Relaxed structures from a DFT study of these cases, among others:
- the reaction Al* + F* + HCl(g) → AlCl* + HF(g) at a top Al atom (originally bonded to 5 F) on α-AlF3(11-20)
- the reaction AlCl* + 2 F* → Al vacancy + AlF2Cl(g) at a top Al atom (originally bonded to 5 F) on α-AlF3(11-20)
- the reaction Al* + 3 F* → Al vacancy + AlF3(g) at a top Al atom (originally bonded to 5 F) on α-AlF3(11-20)
- the reaction Al* + 3 F* + HCl(g) → Al vacancy + AlF2Cl(g) + HF(g) at a top Al atom (originally bonded to 5 F) on α-AlF3(11-20)
- the vacancy left by removing a top Al atom (originally bonded to 5 F) and 3 F on α-AlF3(11-20)
- the etch reaction AlF3(s) + HCl(g) → AlF2Cl(g) + HF(g) of bulk AlF3 (R-3c)
- gaseous AlF2Cl
- the reaction Al* + F* + SiCl4(g) → AlCl* + SiFCl3(g) at a top Al atom (originally bonded to 5 F) on α-AlF3(11-20)

They can include metastable forms and reference structures, such as a clean host or a free molecule. Learned potentials proposed many of the starting structures, and made any amorphous part.

A slab (Al32ClF95), relaxed in r2SCAN+rVV10 with the first 20 atoms held:
128
Lattice="11.8504 0 0 4.3882 11.694 0 0 0 30" pbc="T T F"
F 0.965 1.328 6.005
F 8.915 1.521 6.021
F 5.028 4.251 6.005
F 12.96 4.435 6.013
F 9.062 7.156 6.022
F 5.164 7.356 6.008
F 13.143 10.1 6.006
F 9.213 10.267 6
F 6.961 2.878 6.901
F 11.018 5.801 6.902
F 15.077 8.724 6.902
F 7.287 11.648 6.902
Al 1.901 1.391 7.354
Al 7.961 1.445 7.357
Al 5.964 4.315 7.354
Al 12.016 4.366 7.356
Al 10.017 7.234 7.358
Al 4.225 7.288 7.354
Al 8.283 10.21 7.353
Al 14.081 10.161 7.354
F 12.882 2.877 7.973
F 5.094 5.802 7.972
F 9.154 8.725 7.973
F 13.212 11.648 7.973
F 6.496 0.765 8.132
F 3.366 2.071 8.124
F 10.552 3.688 8.133
F 7.426 4.99 8.135
F 2.76 6.61 8.126
F 11.483 7.915 8.13
F 6.82 9.532 8.128
F 15.544 10.839 8.129
F 1.313 0.5 8.756
F 8.543 2.333 8.764
F 5.375 3.424 8.755
F 12.602 5.256 8.758
F 9.435 6.346 8.764
F 4.812 8.179 8.757
F 13.492 9.271 8.757
F 8.875 11.102 8.753
F 10.853 1.416 9.237
F 3.064 4.341 9.232
F 7.123 7.26 9.236
F 11.184 10.188 9.238
Al 3.949 2.851 9.661
Al 9.969 2.906 9.67
Al 8.009 5.772 9.67
Al 14.028 5.83 9.663
Al 12.068 8.697 9.666
Al 6.238 8.751 9.663
Al 16.127 11.62 9.664
Al 10.297 11.677 9.666
F 4.927 1.417 10.12
F 8.989 4.339 10.129
F 13.049 7.264 10.122
F 5.258 10.186 10.121
F 7.31 0.609 10.584
F 2.539 2.224 10.562
F 11.377 3.53 10.578
F 6.606 5.146 10.584
F 3.586 6.456 10.568
F 10.662 8.073 10.576
F 7.646 9.372 10.571
F 14.721 10.997 10.576
F 4.572 3.688 11.149
F 5.615 7.914 11.149
F 0.51 0.764 11.15
F 9.344 2.069 11.158
F 13.409 4.993 11.151
F 8.631 6.61 11.158
F 12.692 9.533 11.155
F 9.672 10.84 11.153
F 6.957 2.877 11.619
F 11.022 5.803 11.606
F 15.078 8.727 11.601
F 7.281 11.64 11.591
Al 1.921 1.386 12.051
Al 7.939 1.444 12.071
Al 5.974 4.312 12.07
Al 12.005 4.369 12.064
Al 10.039 7.235 12.063
Al 4.207 7.293 12.056
Al 8.264 10.212 12.058
Al 14.099 10.159 12.063
F 12.891 2.877 12.488
F 5.087 5.802 12.491
F 9.154 8.726 12.494
F 13.212 11.646 12.496
F 3.361 1.952 12.938
F 6.52 0.869 12.99
F 10.579 3.798 12.969
F 7.39 4.884 12.992
F 2.776 6.716 12.956
F 11.465 7.808 12.97
F 6.843 9.636 12.968
F 15.52 10.736 12.975
F 1.346 0.604 13.588
F 8.532 2.222 13.604
F 5.378 3.53 13.601
F 12.591 5.154 13.599
F 9.453 6.456 13.599
F 4.788 8.084 13.583
F 13.513 9.375 13.6
F 8.844 11.001 13.594
F 3.047 4.33 13.733
F 10.865 1.422 13.75
F 7.112 7.255 13.765
F 11.179 10.185 13.767
Al 3.909 2.837 14.358
Al 9.998 2.907 14.372
Al 2.215 5.828 14.372
Al 7.996 5.778 14.386
Al 6.251 8.749 14.373
Al 12.05 8.696 14.373
Al 16.122 11.631 14.371
Al 10.302 11.671 14.383
F 4.923 1.423 14.833
F 8.994 4.336 14.826
F 13.056 7.255 14.823
F 5.256 10.187 14.824
F 2.885 2.701 15.639
F 10.948 2.985 15.711
F 11.115 8.608 15.721
F 7.198 8.828 15.714
F 15.196 11.585 15.729
F 6.816 0.015 15.755
F 7.104 5.738 15.765
Cl 3.482 5.936 16.047

A slab (Al32ClF95), relaxed in r2SCAN+rVV10 with the first 20 atoms held:
128
Lattice="11.8504 0 0 4.3882 11.694 0 0 0 30" pbc="T T F"
F 0.965 1.328 6.005
F 8.915 1.521 6.021
F 5.028 4.251 6.005
F 12.96 4.435 6.013
F 9.062 7.156 6.022
F 5.164 7.356 6.008
F 13.143 10.1 6.006
F 9.213 10.267 6
F 6.961 2.878 6.901
F 11.018 5.801 6.902
F 15.077 8.724 6.902
F 7.287 11.648 6.902
Al 1.901 1.391 7.354
Al 7.961 1.445 7.357
Al 5.964 4.315 7.354
Al 12.016 4.366 7.356
Al 10.017 7.234 7.358
Al 4.225 7.288 7.354
Al 8.283 10.21 7.353
Al 14.081 10.161 7.354
F 12.882 2.877 7.973
F 5.094 5.802 7.972
F 9.154 8.725 7.973
F 13.212 11.648 7.973
F 6.496 0.766 8.132
F 3.366 2.071 8.124
F 10.552 3.688 8.134
F 7.426 4.99 8.134
F 2.76 6.61 8.126
F 11.483 7.916 8.13
F 6.82 9.531 8.127
F 15.544 10.839 8.13
F 1.313 0.5 8.756
F 8.543 2.332 8.764
F 5.375 3.424 8.755
F 12.602 5.256 8.758
F 9.435 6.346 8.764
F 4.812 8.179 8.756
F 13.492 9.271 8.757
F 8.875 11.102 8.753
F 10.852 1.416 9.238
F 3.065 4.341 9.232
F 7.123 7.26 9.235
F 11.184 10.189 9.238
Al 3.949 2.852 9.662
Al 9.969 2.906 9.671
Al 8.009 5.772 9.669
Al 14.028 5.83 9.663
Al 12.068 8.697 9.665
Al 6.238 8.751 9.662
Al 16.127 11.62 9.665
Al 10.297 11.678 9.666
F 4.926 1.417 10.12
F 8.989 4.339 10.129
F 13.049 7.264 10.122
F 5.258 10.186 10.121
F 7.31 0.609 10.584
F 2.538 2.225 10.563
F 11.377 3.53 10.579
F 6.605 5.146 10.583
F 3.586 6.457 10.568
F 10.661 8.072 10.574
F 7.647 9.373 10.569
F 14.721 10.997 10.577
F 4.572 3.688 11.15
F 5.616 7.913 11.148
F 0.51 0.763 11.152
F 9.343 2.068 11.158
F 13.408 4.993 11.151
F 8.631 6.61 11.157
F 12.692 9.534 11.154
F 9.672 10.84 11.152
F 6.955 2.876 11.62
F 11.021 5.802 11.605
F 15.079 8.729 11.601
F 7.283 11.643 11.591
Al 1.921 1.387 12.052
Al 7.938 1.443 12.072
Al 5.974 4.312 12.069
Al 12.005 4.37 12.065
Al 10.039 7.235 12.061
Al 4.208 7.294 12.056
Al 8.264 10.213 12.056
Al 14.098 10.159 12.065
F 12.89 2.877 12.489
F 5.087 5.802 12.491
F 9.153 8.726 12.491
F 13.211 11.646 12.497
F 3.359 1.955 12.939
F 6.522 0.867 12.994
F 10.58 3.798 12.972
F 7.392 4.883 12.991
F 2.776 6.718 12.955
F 11.466 7.809 12.966
F 6.841 9.637 12.963
F 15.518 10.734 12.98
F 1.346 0.604 13.589
F 8.531 2.222 13.606
F 5.378 3.532 13.602
F 12.591 5.157 13.598
F 9.455 6.455 13.598
F 4.792 8.084 13.583
F 13.51 9.374 13.6
F 8.844 10.999 13.592
F 3.046 4.331 13.736
F 10.864 1.42 13.752
F 7.114 7.256 13.763
F 11.179 10.185 13.772
Al 3.91 2.839 14.359
Al 9.997 2.906 14.374
Al 2.216 5.831 14.372
Al 7.997 5.778 14.384
Al 12.045 8.693 14.372
Al 6.255 8.751 14.37
Al 16.123 11.63 14.374
Al 10.298 11.669 14.386
F 4.922 1.423 14.829
F 8.992 4.335 14.828
F 13.056 7.258 14.825
F 5.257 10.185 14.826
F 2.891 2.707 15.645
F 10.941 2.979 15.717
F 11.097 8.588 15.711
F 7.216 8.84 15.702
F 15.206 11.59 15.736
F 6.804 0.008 15.764
F 7.102 5.739 15.761
Cl 3.488 5.949 16.044
